Relaxed structures: CdSe/MgTe on Zn0.5625Cd0.4375Te(001)

Each layer is strained to the substrate's lattice, and an alloy is one quasirandom cell.

Bulk CdSe, strained in its (001) plane (CdSe), relaxed in r2SCAN+rVV10:
{"group": "I-4m2", "cell": {"a": 4.441, "c": 5.858}, "sites": [["Cd", "2d", 0, 0.5, 0.75], ["Se", "2b", 0, 0, 0.5]]}

Bulk MgTe, strained in its (001) plane (MgTe), relaxed in r2SCAN+rVV10:
{"group": "C2", "cell": {"a": 6.28, "b": 6.28, "c": 4.58, "beta": 133.28}, "sites": [["Mg", "2b", 0, 0.8749, 0.5], ["Te", "2a", 0, 0.1251, 0]]}

A superlattice of the two layers (6 Cd, 6 Mg, 6 Se and 6 Te atoms), relaxed in r2SCAN:
24
Lattice="4.4406 0 0 0 4.4406 0 0 0 37.5444" pbc="T T T"
Cd 0 0 0.695
Se 2.22 0 2.182
Cd 2.22 2.22 3.655
Se 0 2.22 5.127
Cd 0 0 6.597
Se 2.22 0 8.069
Cd 2.22 2.22 9.54
Se 0 2.22 11.013
Cd 0 0 12.485
Se 2.22 0 13.959
Cd 2.221 2.22 15.433
Se 0 2.221 16.924
Mg 0 0 18.267
Te 2.221 0 19.92
Mg 2.22 2.221 21.577
Te 0 2.22 23.242
Mg 0 0 24.903
Te 2.22 0 26.567
Mg 2.22 2.22 28.227
Te 0 2.22 29.891
Mg 0 0 31.55
Te 2.22 0 33.213
Mg 2.22 2.22 34.872
Te 0 2.22 36.519
